Relaxed crystal structures

GdCuAl4 (Cmcm), relaxed in r2SCAN:
{"group": "Cmcm", "cell": {"a": 4.077, "b": 15.49, "c": 6.664}, "sites": [["Gd", "4c", 0, 0.3864, 0.25], ["Cu", "4c", 0, 0.731, 0.25], ["Al", "4a", 0, 0, 0], ["Al", "4c", 0, 0.5772, 0.25], ["Al", "8f", 0, 0.1847, 0.0551]]}
